Relaxed crystal structures

PbBi6Te10 (R-3m), relaxed in r2SCAN+rVV10:
{"group": "R-3m", "cell": {"a": 4.415, "c": 105.404}, "sites": [["Pb", "3a", 0, 0, 0], ["Bi", "6c", 0, 0, 0.2353], ["Bi", "6c", 0, 0, 0.2954], ["Bi", "6c", 0, 0, 0.47], ["Te", "6c", 0, 0, 0.054], ["Te", "6c", 0, 0, 0.1173], ["Te", "6c", 0, 0, 0.1806], ["Te", "6c", 0, 0, 0.3519], ["Te", "6c", 0, 0, 0.4153]]}
